Relaxed point defects in Pd16B3 (C2/c)

Each is one defect in a periodic cell, named by the atoms that it adds and removes. Nearby atoms may have rearranged, and its site needn't be the most stable one. Unless it was free, the lattice is the bulk crystal's, which may come from another functional.

One interstitial Se atom (B12Pd64Se), relaxed in r2SCAN with the lattice free:
77
Lattice="-8.1121 -4.1075 -0.0814 -4.094 4.0227 -8.2116 8.0471 -12.1928 0.0087" pbc="T T T"
Pd -7.05 -3.02 -8.218
Pd -9.15 -1.117 -8.23
Pd -7.128 0.936 -8.246
Pd -4.856 -5.069 -8.071
B -6.884 -5.05 -8.055
B -1.063 -3.28 -8.089
Pd -3.088 -3.035 -8.136
Pd -0.959 -1.038 -8.112
Pd -3.068 1.025 -8.136
B -5.195 -9.174 -6.582
Pd 0.789 -5.112 -6.426
Pd -3.174 -13.23 -6.279
Pd -3.164 -9.212 -6.272
Pd 2.887 -7.169 -6.29
Pd -5.146 -7.114 -6.26
Pd -9.137 -3.096 -6.277
Pd -1.151 -11.25 -6.207
Pd 0.929 -9.218 -6.227
Pd -1.118 -7.208 -6.225
Pd -7.143 -1.061 -6.208
B -5.081 -1.034 -6.171
Pd -3.016 -1.019 -6.151
Pd -5.092 1.025 -6.206
Pd -7.104 -5.103 -6.077
Pd -3.009 -5.149 -6.131
Pd -5.055 -3.095 -6.14
Pd -1.024 -3.049 -6.079
Pd 2.527 -5.104 -4.467
Pd -1.068 -9.292 -4.299
Pd -1.117 -13.24 -4.226
Pd 0.93 -11.252 -4.242
Pd -3.244 -11.093 -4.183
Pd 2.859 -9.207 -4.19
Pd 0.971 -7.257 -4.206
B -9.081 -3.152 -4.223
Pd -7.044 -3.069 -4.174
Pd -3.089 1.006 -4.16
B 4.887 -9.04 -4.144
Pd -3.136 -7.235 -4.136
B -1.047 -7.245 -4.115
Pd -5.119 -5.108 -4.143
B -3.078 -5.078 -4.081
Pd -0.956 -5.099 -4.143
Pd -3.044 -3.029 -4.121
Pd 0.946 -2.969 -4.082
Pd -5.059 -1.05 -4.105
Pd -1.07 -1.074 -4.097
Se -4.599 -9.285 -2.499
Pd 0.974 -13.34 -2.162
Pd -1.095 -11.342 -2.242
B 0.954 -11.292 -2.142
Pd 2.987 -11.201 -2.144
Pd 0.799 -9.232 -2.132
Pd 4.93 -9.153 -2.083
Pd -7.115 -4.988 -2.124
Pd -5.049 -3.097 -2.138
Pd -1.101 -3.033 -2.059
Pd -3.073 -1.026 -2.141
Pd -1.051 0.989 -2.084
Pd -2.389 -9.058 -1.95
Pd 2.801 -7.4 -2.023
Pd -5.072 -6.974 -2.02
Pd -0.843 -6.952 -2.044
Pd -2.992 -5.1 -2.038
Pd 1.013 -5 -2.008
B 0.915 -2.899 -1.993
Pd -1.114 -13.282 -0.335
Pd 0.868 -15.264 -0.095
Pd 2.941 -13.205 -0.062
B 5.06 -13.174 -0.075
Pd 0.924 -11.262 -0.051
Pd -3.005 -11.178 -0.127
Pd 4.961 -11.143 -0.102
Pd 2.868 -9.319 -0.059
B -5.15 -3.111 -0.076
Pd -0.988 -5.034 -0.034
Pd -0.953 -1.01 -0.044
